Relaxed structures from a DFT study of an adatom of O on free-standing monolayer ZrNCl (β)

They can include metastable forms and reference structures, such as a clean host or a free molecule. Learned potentials proposed many of the starting structures, and made any amorphous part.

A slab (Cl54N54OZr54, charge -1, net moment 1 μB), relaxed in r2SCAN+rVV10:
163
Lattice="16.2167 9.3627 0 -16.2167 9.3627 0 0 0 22" pbc="T T F"
Cl -3.58 2.071 7.731
Cl 0 2.086 7.729
Cl 3.585 2.07 7.717
Cl -9.001 5.2 7.684
Cl -5.391 5.185 7.695
Cl -1.798 5.184 7.702
Cl 1.803 5.192 7.692
Cl 5.399 5.194 7.677
Cl 9.003 5.197 7.668
Cl -14.415 8.327 7.729
Cl -10.832 8.328 7.703
Cl -7.212 8.313 7.678
Cl -3.602 8.314 7.675
Cl 0.004 8.336 7.668
Cl 3.611 8.332 7.669
Cl 7.219 8.33 7.675
Cl 10.831 8.333 7.702
Cl 14.413 8.325 7.729
Cl -9.027 11.433 7.68
Cl -5.408 11.438 7.669
Cl 9.034 11.444 7.695
Cl -1.795 11.458 7.677
Cl 1.806 11.469 7.68
Cl 5.415 11.457 7.678
Cl -3.592 14.574 7.692
Cl 0.003 14.591 7.717
Cl 3.592 14.585 7.703
Zr -3.581 4.145 9.528
Zr -7.189 4.154 9.504
Zr 0.006 4.164 9.52
Zr 3.595 4.154 9.507
Zr 7.199 4.155 9.484
Zr -12.621 7.29 9.527
Zr -9.007 7.278 9.496
Zr -5.398 7.273 9.492
Zr -1.798 7.288 9.488
Zr 1.807 7.296 9.48
Zr 5.407 7.285 9.481
Zr 9.009 7.281 9.488
Zr -10.833 10.399 9.514
Zr -7.216 10.395 9.484
Zr -3.603 10.406 9.481
Zr 0.004 10.419 9.484
Zr 3.61 10.42 9.484
Zr 7.223 10.406 9.492
Zr 10.84 10.397 9.528
Zr -5.411 13.518 9.48
Zr -1.796 13.541 9.507
Zr 5.413 13.53 9.495
Zr 1.798 13.55 9.514
Zr -3.6 16.644 9.52
Zr -1.766 1.023 9.583
Zr 1.763 1.028 9.574
Zr -0.005 16.69 9.574
N -10.801 6.239 9.948
N -7.199 6.235 9.945
N 3.606 6.246 9.934
N 7.203 6.238 9.93
N 0.006 6.27 9.934
N -9.019 9.359 9.945
N -5.406 9.358 9.931
N -1.798 9.374 9.93
N 1.808 9.383 9.927
N 5.413 9.371 9.931
N -7.219 12.473 9.927
N -3.603 12.485 9.934
N 3.605 12.499 9.945
N 7.22 12.485 9.945
N -5.424 15.59 9.934
N 0.002 0.003 9.977
N -5.389 3.115 9.973
N -1.782 3.114 10.003
N 1.799 3.119 9.987
N 5.4 3.116 9.951
N -3.595 6.235 9.95
N -12.633 9.366 9.997
N 9.023 9.364 9.95
N 12.631 9.354 10.003
N 0.004 12.496 9.951
N -1.798 15.613 9.987
N 1.792 15.626 9.997
N 1.815 7.31 11.641
N 5.412 7.293 11.646
N -7.208 10.396 11.649
N -3.607 10.397 11.646
N 3.613 10.412 11.649
N -5.42 13.504 11.641
N -7.196 4.158 11.671
N -3.594 4.164 11.694
N 0.01 4.218 11.662
N 3.62 4.179 11.671
N 7.208 4.161 11.651
N -12.585 7.269 11.675
N -8.995 7.279 11.66
N -5.401 7.282 11.658
N -1.802 7.301 11.651
N 8.996 7.279 11.651
N -10.807 10.405 11.678
N 0.004 10.409 11.651
N 7.214 10.405 11.658
N 10.817 10.398 11.694
N -1.806 13.506 11.671
N 1.805 13.524 11.678
N 5.419 13.519 11.66
N -3.644 16.614 11.662
N -1.797 1.041 11.779
N 1.79 1.051 11.785
N -0.012 16.656 11.785
Zr -5.391 3.116 12.142
Zr 5.409 3.125 12.123
Zr -10.799 6.238 12.118
Zr -7.199 6.239 12.115
Zr -3.595 6.248 12.119
Zr 7.205 6.241 12.102
Zr 0.01 6.271 12.106
Zr 3.611 6.26 12.105
Zr -9.007 9.36 12.114
Zr -5.405 9.36 12.102
Zr -1.799 9.371 12.102
Zr 1.809 9.377 12.099
Zr 5.411 9.37 12.102
Zr 9.011 9.358 12.119
Zr -7.213 12.476 12.099
Zr -3.613 12.473 12.105
Zr 0.002 12.484 12.123
Zr 3.61 12.489 12.113
Zr 7.217 12.483 12.115
Zr -5.423 15.587 12.106
Zr -1.78 3.131 12.174
Zr 1.812 3.149 12.158
Zr 12.618 9.344 12.174
Zr -12.613 9.362 12.162
Zr -1.818 15.587 12.158
Zr 1.805 15.611 12.162
Zr -16.207 9.361 12.459
Cl -8.997 5.198 13.927
Cl -5.409 5.216 13.935
Cl 5.424 5.222 13.921
Cl -1.819 5.283 13.931
Cl 1.86 5.317 13.92
Cl -10.753 8.318 13.934
Cl -7.196 8.324 13.92
Cl -3.605 8.336 13.917
Cl 0.008 8.345 13.914
Cl 3.619 8.346 13.911
Cl 7.198 8.322 13.917
Cl 10.735 8.302 13.931
Cl -8.991 11.447 13.923
Cl -5.415 11.424 13.911
Cl -1.807 11.422 13.921
Cl 1.811 11.431 13.922
Cl 5.414 11.438 13.92
Cl 8.998 11.444 13.935
Cl -3.671 14.461 13.92
Cl 3.64 14.522 13.933
Cl -7.22 14.552 13.914
Cl -3.617 2.092 13.972
Cl 3.656 2.116 13.96
Cl -14.167 8.183 14.004
Cl -0.001 14.507 13.96
Cl 0.114 2.584 14.052
Cl -2.179 17.34 14.053
O -0.494 0.288 14.332

A slab (Cl54N54OZr54, charge -1, net moment 1 μB), relaxed in HSE06:
163
Lattice="16.2183 9.3637 0 -16.2183 9.3637 0 0 0 22" pbc="T T F"
Cl -3.583 2.068 7.75
Cl -0.002 2.084 7.748
Cl 3.582 2.068 7.735
Cl -9.005 5.199 7.699
Cl -5.394 5.184 7.712
Cl -1.801 5.182 7.719
Cl 1.8 5.189 7.71
Cl 5.396 5.191 7.695
Cl 9 5.195 7.684
Cl -14.42 8.325 7.748
Cl -10.836 8.327 7.72
Cl -7.215 8.312 7.694
Cl -3.604 8.313 7.692
Cl 0.001 8.336 7.685
Cl 3.608 8.33 7.686
Cl 7.216 8.328 7.691
Cl 10.83 8.332 7.719
Cl 14.413 8.324 7.748
Cl -9.031 11.432 7.697
Cl -5.41 11.438 7.686
Cl 9.032 11.443 7.712
Cl -1.797 11.458 7.695
Cl 1.803 11.469 7.698
Cl 5.412 11.456 7.695
Cl -3.593 14.574 7.71
Cl 0.001 14.591 7.736
Cl 3.589 14.584 7.72
Zr -3.584 4.143 9.543
Zr -7.192 4.152 9.518
Zr 0.003 4.162 9.535
Zr 3.592 4.151 9.522
Zr 7.196 4.153 9.498
Zr -12.625 7.289 9.541
Zr -9.01 7.277 9.509
Zr -5.401 7.272 9.506
Zr -1.801 7.287 9.502
Zr 1.804 7.294 9.495
Zr 5.404 7.283 9.496
Zr 9.007 7.279 9.502
Zr -10.836 10.398 9.529
Zr -7.219 10.394 9.498
Zr -3.605 10.406 9.496
Zr 0.001 10.419 9.499
Zr 3.607 10.419 9.498
Zr 7.22 10.405 9.506
Zr 10.838 10.396 9.543
Zr -5.415 13.517 9.495
Zr -1.799 13.541 9.523
Zr 1.795 13.55 9.529
Zr 5.411 13.528 9.509
Zr -3.603 16.644 9.536
Zr -1.768 1.021 9.6
Zr 1.761 1.025 9.591
Zr -0.008 16.69 9.591
N 3.603 6.245 9.941
N 7.2 6.236 9.937
N 0.003 6.27 9.94
N -5.409 9.357 9.938
N -1.801 9.374 9.937
N 1.806 9.383 9.934
N 5.41 9.37 9.938
N -7.223 12.472 9.934
N -3.606 12.485 9.941
N -5.428 15.589 9.94
N -0.001 0.001 9.987
N -5.392 3.113 9.979
N -1.785 3.112 10.011
N 1.796 3.117 9.995
N 5.397 3.115 9.958
N -10.803 6.237 9.954
N -7.202 6.234 9.951
N -3.598 6.234 9.957
N -12.636 9.364 10.004
N -9.022 9.358 9.951
N 9.02 9.363 9.957
N 12.63 9.353 10.011
N 0.001 12.496 9.958
N 3.603 12.498 9.951
N 7.219 12.484 9.951
N -1.801 15.614 9.996
N 1.79 15.625 10.005
N 7.205 4.159 11.649
N -1.805 7.3 11.648
N 1.812 7.309 11.639
N 5.409 7.291 11.644
N 8.993 7.277 11.648
N -7.211 10.395 11.646
N -3.61 10.397 11.644
N 0.001 10.408 11.649
N 3.611 10.411 11.646
N -5.424 13.503 11.638
N -7.2 4.157 11.667
N -3.597 4.163 11.691
N 0.007 4.218 11.659
N 3.617 4.177 11.67
N -12.586 7.267 11.672
N -8.998 7.278 11.656
N -5.404 7.281 11.655
N -10.809 10.404 11.676
N 7.211 10.403 11.655
N 10.814 10.397 11.691
N -1.809 13.507 11.671
N 1.804 13.523 11.676
N 5.417 13.517 11.657
N -3.65 16.613 11.659
N -1.802 1.04 11.777
N 1.79 1.048 11.783
N -0.013 16.654 11.784
Zr -5.395 3.115 12.132
Zr 5.407 3.123 12.113
Zr -10.802 6.236 12.107
Zr -7.202 6.238 12.104
Zr -3.598 6.247 12.109
Zr 7.202 6.239 12.092
Zr 0.007 6.27 12.096
Zr 3.608 6.258 12.095
Zr -9.01 9.358 12.103
Zr -5.408 9.359 12.091
Zr -1.802 9.37 12.092
Zr 1.806 9.376 12.09
Zr 5.409 9.368 12.092
Zr 9.009 9.356 12.109
Zr -7.216 12.475 12.089
Zr -3.616 12.474 12.096
Zr -0.001 12.484 12.114
Zr 3.609 12.487 12.104
Zr 7.215 12.482 12.104
Zr -5.427 15.586 12.096
Zr -1.784 3.131 12.165
Zr 1.808 3.148 12.151
Zr 12.615 9.343 12.166
Zr -12.614 9.36 12.153
Zr -1.822 15.588 12.152
Zr 1.805 15.609 12.154
Zr -16.209 9.359 12.436
Cl 3.657 2.115 13.948
Cl -9.001 5.197 13.914
Cl -5.414 5.216 13.921
Cl 5.423 5.22 13.908
Cl -1.823 5.281 13.918
Cl 1.858 5.315 13.908
Cl -10.755 8.317 13.921
Cl -7.199 8.322 13.907
Cl -3.608 8.335 13.904
Cl 0.005 8.344 13.901
Cl 3.616 8.344 13.898
Cl 7.195 8.321 13.904
Cl 10.732 8.302 13.919
Cl -8.993 11.446 13.91
Cl -5.419 11.423 13.898
Cl -1.809 11.42 13.908
Cl 1.809 11.429 13.91
Cl 5.411 11.437 13.907
Cl 8.994 11.444 13.921
Cl -3.675 14.46 13.908
Cl -0.002 14.503 13.949
Cl 3.639 14.52 13.921
Cl -7.224 14.551 13.901
Cl -3.63 2.096 13.959
Cl 0.112 2.581 14.036
Cl -14.163 8.178 13.989
Cl -2.184 17.338 14.039
O 15.731 9.638 14.316

A slab (Cl54N54OZr54, charge -2), relaxed in r2SCAN+rVV10:
163
Lattice="16.2167 9.3627 0 -16.2167 9.3627 0 0 0 22" pbc="T T F"
Cl -8.993 5.192 7.524
Cl -5.387 5.186 7.541
Cl 5.388 5.186 7.541
Cl 8.993 5.192 7.524
Cl -7.208 8.32 7.527
Cl -3.601 8.323 7.527
Cl 0 8.341 7.524
Cl 3.601 8.323 7.527
Cl 7.208 8.32 7.527
Cl -9.032 11.436 7.541
Cl -5.407 11.445 7.527
Cl 5.408 11.445 7.527
Cl 9.032 11.436 7.541
Cl -1.797 11.467 7.541
Cl 1.797 11.467 7.541
Cl -3.581 2.068 7.592
Cl 0 2.099 7.596
Cl 3.582 2.068 7.592
Cl -1.8 5.186 7.559
Cl 1.8 5.187 7.559
Cl -14.398 8.313 7.596
Cl -10.825 8.328 7.559
Cl 10.825 8.328 7.559
Cl 14.399 8.313 7.596
Cl -3.592 14.573 7.558
Cl 0 14.59 7.592
Cl 3.592 14.573 7.559
Zr -9.002 7.276 9.35
Zr -5.394 7.274 9.349
Zr -1.8 7.291 9.35
Zr 1.8 7.291 9.35
Zr 5.395 7.274 9.349
Zr 9.002 7.276 9.35
Zr -7.219 10.397 9.349
Zr -3.603 10.416 9.349
Zr 3.603 10.416 9.349
Zr 7.22 10.397 9.349
Zr -5.414 13.521 9.35
Zr 5.414 13.521 9.35
Zr -7.187 4.149 9.355
Zr -3.578 4.138 9.39
Zr 3.579 4.138 9.39
Zr 7.187 4.149 9.355
Zr 0 4.157 9.394
Zr -12.616 7.284 9.393
Zr 12.616 7.284 9.393
Zr -10.844 10.393 9.39
Zr 0 10.426 9.355
Zr 10.844 10.393 9.39
Zr -1.794 13.557 9.39
Zr 1.794 13.557 9.39
Zr -1.751 1.011 9.483
Zr 1.751 1.011 9.483
Zr 0 16.703 9.483
N 0 0 9.796
N -5.392 3.113 9.824
N 5.392 3.113 9.824
N -10.78 6.224 9.794
N -7.192 6.232 9.792
N -3.596 6.236 9.804
N 3.596 6.236 9.804
N 7.192 6.232 9.792
N 10.781 6.224 9.794
N 0 6.277 9.794
N -9.018 9.359 9.804
N -5.405 9.363 9.789
N -1.801 9.381 9.792
N 1.801 9.381 9.792
N 5.406 9.363 9.789
N 9.018 9.359 9.804
N -7.224 12.475 9.792
N -3.602 12.493 9.804
N 0 12.499 9.824
N 3.602 12.493 9.804
N 7.224 12.475 9.792
N -1.786 3.111 9.872
N 1.787 3.112 9.872
N -12.629 9.354 9.872
N 12.629 9.354 9.872
N -1.802 15.622 9.872
N 1.802 15.622 9.872
N -7.201 4.157 11.521
N 0 4.23 11.523
N 7.201 4.158 11.521
N -12.553 7.248 11.523
N 12.554 7.248 11.523
N -8.983 7.277 11.511
N -5.402 7.286 11.513
N -1.81 7.307 11.51
N 1.81 7.307 11.51
N 5.402 7.286 11.513
N 8.983 7.277 11.51
N -7.206 10.398 11.513
N -3.609 10.404 11.513
N 0 10.41 11.521
N 3.609 10.404 11.513
N 7.206 10.398 11.513
N -5.423 13.504 11.51
N 5.423 13.504 11.51
N -3.609 4.169 11.554
N 3.609 4.169 11.554
N -10.802 10.404 11.554
N 10.802 10.403 11.554
N -1.806 13.516 11.554
N 1.806 13.516 11.554
N -1.813 1.046 11.699
N 1.813 1.047 11.699
N 0 16.632 11.699
Zr -5.399 3.117 11.998
Zr -1.791 3.122 12.046
Zr 1.791 3.122 12.045
Zr 5.399 3.117 11.998
Zr -10.79 6.229 11.969
Zr -7.197 6.237 11.965
Zr -3.6 6.248 11.975
Zr 3.6 6.248 11.975
Zr 7.197 6.238 11.965
Zr 10.79 6.229 11.969
Zr 0 6.266 11.969
Zr -12.617 9.352 12.045
Zr -9.006 9.356 11.975
Zr -5.405 9.363 11.96
Zr -1.803 9.374 11.965
Zr 1.803 9.374 11.965
Zr 5.406 9.363 11.96
Zr 9.006 9.356 11.975
Zr 12.617 9.352 12.046
Zr -7.216 12.477 11.965
Zr -3.611 12.484 11.975
Zr 0 12.491 11.998
Zr 3.611 12.484 11.975
Zr 7.216 12.477 11.965
Zr -1.809 15.613 12.046
Zr 1.809 15.613 12.046
Zr 0 0 12.712
Cl -8.988 5.189 13.786
Cl -5.422 5.224 13.798
Cl 5.422 5.224 13.797
Cl 8.988 5.189 13.785
Cl -1.847 5.318 13.801
Cl 1.847 5.318 13.801
Cl -10.687 8.303 13.801
Cl -7.185 8.321 13.783
Cl -3.614 8.343 13.783
Cl 0 8.347 13.785
Cl 3.614 8.343 13.783
Cl 7.185 8.321 13.783
Cl 10.687 8.303 13.801
Cl -8.982 11.447 13.797
Cl -5.418 11.424 13.783
Cl -1.813 11.418 13.798
Cl 1.813 11.418 13.797
Cl 5.418 11.424 13.783
Cl 8.982 11.447 13.798
Cl -3.682 14.466 13.801
Cl 3.682 14.466 13.801
Cl -3.669 2.118 13.862
Cl 3.67 2.119 13.861
Cl 0 2.626 13.908
Cl -13.942 8.05 13.908
Cl 13.942 8.049 13.908
Cl 0 14.488 13.861
O -0.001 0 14.476

A slab (Cl54N54OZr54, charge -2), relaxed in HSE06:
163
Lattice="16.2183 9.3637 0 -16.2183 9.3637 0 0 0 22" pbc="T T F"
Cl -8.994 5.192 7.549
Cl 8.993 5.192 7.549
Cl 0 8.342 7.549
Cl -3.585 2.069 7.619
Cl 0 2.104 7.623
Cl 3.584 2.069 7.62
Cl -5.389 5.187 7.566
Cl -1.801 5.187 7.585
Cl 1.801 5.187 7.585
Cl 5.389 5.186 7.567
Cl -14.395 8.311 7.624
Cl -10.826 8.33 7.585
Cl -7.21 8.321 7.553
Cl -3.601 8.323 7.553
Cl 3.601 8.323 7.553
Cl 7.209 8.321 7.553
Cl 10.826 8.33 7.585
Cl 14.396 8.312 7.624
Cl -9.033 11.437 7.566
Cl -5.408 11.447 7.552
Cl 5.408 11.447 7.553
Cl 9.032 11.438 7.567
Cl -1.797 11.467 7.566
Cl 1.797 11.467 7.566
Cl -3.592 14.574 7.585
Cl 0 14.588 7.619
Cl 3.592 14.574 7.585
Zr -7.188 4.15 9.378
Zr -3.579 4.138 9.414
Zr 3.579 4.139 9.415
Zr 0 4.158 9.419
Zr 7.188 4.15 9.378
Zr -12.618 7.285 9.419
Zr -9.003 7.277 9.374
Zr -5.395 7.275 9.372
Zr -1.8 7.292 9.374
Zr 1.8 7.292 9.374
Zr 5.395 7.275 9.372
Zr 9.003 7.277 9.374
Zr 12.618 7.285 9.418
Zr -10.845 10.394 9.415
Zr -7.22 10.398 9.372
Zr -3.603 10.418 9.372
Zr 0 10.427 9.379
Zr 3.603 10.417 9.372
Zr 7.221 10.398 9.372
Zr 10.845 10.394 9.415
Zr -5.415 13.523 9.373
Zr 5.415 13.522 9.374
Zr -1.794 13.559 9.415
Zr 1.794 13.558 9.415
Zr -1.75 1.01 9.51
Zr 1.751 1.011 9.511
Zr 0 16.706 9.511
N 0 0 9.809
N -5.393 3.113 9.841
N 5.393 3.114 9.841
N -10.781 6.224 9.81
N -7.192 6.232 9.808
N -3.597 6.237 9.82
N 3.597 6.237 9.82
N 7.192 6.233 9.808
N 10.781 6.224 9.81
N 0 6.279 9.81
N -9.019 9.36 9.82
N -5.406 9.364 9.804
N -1.801 9.383 9.808
N 1.801 9.382 9.808
N 5.406 9.364 9.804
N 9.019 9.36 9.82
N -7.225 12.476 9.808
N -3.603 12.494 9.82
N 0 12.5 9.841
N 3.603 12.494 9.82
N 7.225 12.476 9.808
N -1.787 3.112 9.889
N 1.787 3.113 9.889
N -12.629 9.355 9.89
N 12.63 9.355 9.889
N -1.802 15.624 9.889
N 1.802 15.624 9.889
N -7.202 4.158 11.528
N 0 4.232 11.531
N 7.203 4.159 11.528
N -12.553 7.248 11.532
N 12.553 7.248 11.531
N -8.984 7.277 11.517
N -5.402 7.287 11.519
N -1.81 7.309 11.518
N 1.81 7.309 11.518
N 5.402 7.287 11.519
N 8.984 7.277 11.517
N -7.206 10.399 11.519
N -3.609 10.405 11.519
N 0 10.41 11.528
N 3.609 10.405 11.52
N 7.207 10.399 11.52
N -5.424 13.505 11.517
N 5.424 13.505 11.518
N -3.611 4.171 11.561
N 3.611 4.171 11.561
N -10.801 10.405 11.561
N 10.801 10.405 11.561
N -1.807 13.515 11.561
N 1.807 13.515 11.561
N -1.822 1.052 11.708
N 1.823 1.053 11.708
N 0 16.623 11.708
Zr -5.401 3.118 11.998
Zr -1.793 3.125 12.047
Zr 1.793 3.126 12.048
Zr 5.401 3.119 11.998
Zr -10.791 6.23 11.968
Zr -7.198 6.238 11.964
Zr -3.6 6.25 11.975
Zr 3.6 6.25 11.975
Zr 7.198 6.239 11.964
Zr 10.791 6.23 11.968
Zr 0 6.267 11.968
Zr -12.615 9.354 12.048
Zr -9.006 9.357 11.975
Zr -5.406 9.364 11.959
Zr -1.804 9.375 11.964
Zr 1.804 9.374 11.964
Zr 5.406 9.364 11.96
Zr 9.006 9.357 11.975
Zr 12.615 9.354 12.047
Zr -7.217 12.478 11.964
Zr -3.612 12.485 11.975
Zr 0 12.491 11.998
Zr 3.612 12.484 11.975
Zr 7.217 12.478 11.964
Zr -1.81 15.611 12.047
Zr 1.81 15.611 12.048
Zr 0.001 0 12.703
Cl -8.989 5.19 13.782
Cl -5.426 5.226 13.795
Cl 5.425 5.226 13.794
Cl 8.989 5.19 13.782
Cl -1.85 5.321 13.798
Cl 1.85 5.321 13.799
Cl -10.685 8.306 13.799
Cl -7.185 8.322 13.78
Cl -3.615 8.343 13.78
Cl 0 8.347 13.782
Cl 3.615 8.344 13.78
Cl 7.185 8.322 13.78
Cl 10.685 8.305 13.798
Cl -8.979 11.449 13.794
Cl -5.419 11.425 13.78
Cl -1.814 11.415 13.795
Cl 1.813 11.415 13.795
Cl 5.418 11.425 13.78
Cl 8.979 11.449 13.795
Cl -3.684 14.464 13.799
Cl 3.683 14.464 13.799
Cl -3.679 2.124 13.861
Cl 3.68 2.125 13.861
Cl 0 2.635 13.906
Cl -13.937 8.046 13.906
Cl 13.936 8.045 13.906
Cl 0 14.478 13.861
O -0.001 0 14.451

A slab (Cl54N54OZr54), relaxed in r2SCAN+rVV10:
163
Lattice="16.2167 9.3627 0 -16.2167 9.3627 0 0 0 22" pbc="T T F"
Cl 14.397 8.34 7.812
Cl -3.637 2.129 7.886
Cl -0.029 2.101 7.914
Cl -9.009 5.211 7.933
Cl -5.414 5.223 7.932
Cl -1.813 5.212 7.94
Cl 1.79 5.187 7.943
Cl 5.399 5.195 7.932
Cl 9.017 5.213 7.925
Cl -10.822 8.327 7.941
Cl -7.218 8.334 7.932
Cl -3.612 8.327 7.93
Cl 0.001 8.311 7.933
Cl 3.603 8.306 7.932
Cl 7.203 8.321 7.925
Cl 10.804 8.35 7.92
Cl -9.02 11.45 7.931
Cl -5.411 11.446 7.924
Cl -1.799 11.413 7.916
Cl 1.815 11.421 7.929
Cl 5.409 11.434 7.929
Cl 8.984 11.471 7.918
Cl 0.021 14.539 7.922
Cl 3.628 14.546 7.93
Cl -3.596 14.559 7.914
Cl 3.571 2.07 7.953
Cl 1.784 17.666 7.951
Zr 14.326 10.43 9.597
Zr -7.223 4.184 9.738
Zr -3.621 4.193 9.745
Zr -0.021 4.161 9.748
Zr 3.595 4.155 9.745
Zr 7.209 4.166 9.729
Zr -9.016 7.295 9.739
Zr -5.418 7.3 9.735
Zr -1.805 7.29 9.74
Zr 1.804 7.273 9.738
Zr 5.411 7.272 9.733
Zr 9.029 7.29 9.721
Zr 12.678 7.33 9.725
Zr -10.82 10.405 9.744
Zr -7.213 10.42 9.732
Zr -3.612 10.399 9.731
Zr 0.006 10.387 9.736
Zr 3.607 10.388 9.735
Zr 7.19 10.404 9.732
Zr 10.747 10.446 9.719
Zr -5.39 13.546 9.719
Zr -1.799 13.465 9.718
Zr 1.823 13.495 9.742
Zr 5.408 13.522 9.74
Zr -0.021 16.566 9.702
Zr 3.603 16.63 9.749
Zr 1.796 1.037 9.77
N -0.038 0.029 10.198
N -1.835 3.133 10.212
N 1.784 3.11 10.204
N 5.4 3.125 10.192
N -5.419 3.158 10.196
N -10.803 6.239 10.196
N -0.004 6.242 10.196
N 3.605 6.231 10.194
N 7.221 6.245 10.181
N -7.215 6.258 10.195
N -3.615 6.269 10.196
N 10.86 6.276 10.163
N 1.806 9.348 10.193
N 5.405 9.348 10.19
N -12.626 9.37 10.199
N -9.015 9.376 10.194
N -5.418 9.375 10.189
N -1.806 9.363 10.191
N 8.982 9.366 10.184
N 12.516 9.46 10.165
N -7.201 12.502 10.18
N -3.617 12.47 10.181
N 0.015 12.455 10.189
N 3.627 12.46 10.194
N 7.207 12.485 10.194
N -1.806 15.496 10.162
N 1.847 15.55 10.196
N 14.997 8.714 10.619
N 3.589 4.148 11.91
N -7.224 4.179 11.911
N -3.626 4.205 11.918
N -0.01 4.176 11.915
N 7.206 4.164 11.897
N -12.587 7.29 11.913
N -9.011 7.299 11.91
N -5.42 7.304 11.907
N -1.803 7.287 11.911
N 1.807 7.272 11.908
N 5.412 7.268 11.901
N 9.028 7.284 11.886
N 12.649 7.331 11.866
N -14.438 10.382 11.913
N -10.821 10.408 11.91
N -7.213 10.424 11.901
N -3.608 10.403 11.902
N 0.003 10.381 11.909
N 3.608 10.382 11.907
N 7.195 10.405 11.904
N 10.776 10.427 11.907
N -5.397 13.549 11.884
N -1.794 13.492 11.903
N 1.818 13.469 11.914
N 5.407 13.524 11.911
N 0.113 16.528 11.949
O -1.868 1.208 11.982
Zr 7.222 6.241 12.347
Zr 10.841 6.264 12.323
Zr 12.59 9.394 12.302
Zr -7.201 12.504 12.346
Zr -3.602 12.487 12.35
Zr -1.76 15.589 12.311
Zr -5.43 3.145 12.366
Zr 1.788 3.102 12.368
Zr 5.403 3.122 12.36
Zr -1.826 3.218 12.388
Zr -10.8 6.245 12.367
Zr 3.608 6.23 12.362
Zr -7.217 6.26 12.366
Zr -3.622 6.279 12.366
Zr 0.004 6.257 12.365
Zr 5.406 9.349 12.36
Zr -12.625 9.36 12.369
Zr -9.014 9.379 12.362
Zr -5.415 9.383 12.359
Zr -1.805 9.367 12.361
Zr 1.806 9.352 12.365
Zr 8.995 9.366 12.352
Zr 0.007 12.461 12.364
Zr 3.617 12.458 12.367
Zr 7.2 12.486 12.363
Zr 1.861 15.547 12.38
Zr -0.047 18.642 12.375
Cl -0.037 2.05 14.143
Cl 9.026 5.217 14.145
Cl 10.844 8.341 14.124
Cl 14.398 8.36 14.114
Cl -3.584 14.601 14.126
Cl -3.629 2.102 14.157
Cl 3.593 2.081 14.167
Cl -9.009 5.212 14.171
Cl -5.422 5.225 14.173
Cl -1.811 5.229 14.185
Cl 1.795 5.19 14.168
Cl 5.41 5.197 14.159
Cl -10.809 8.333 14.173
Cl -7.212 8.346 14.167
Cl -3.613 8.336 14.17
Cl 0.003 8.315 14.171
Cl 3.612 8.304 14.166
Cl 7.221 8.313 14.157
Cl -1.808 11.43 14.166
Cl 1.81 11.411 14.174
Cl 5.409 11.429 14.17
Cl -9.009 11.459 14.16
Cl -5.406 11.469 14.155
Cl 8.995 11.451 14.167
Cl 0.003 14.516 14.174
Cl 3.633 14.542 14.188
Cl 1.788 17.687 14.171
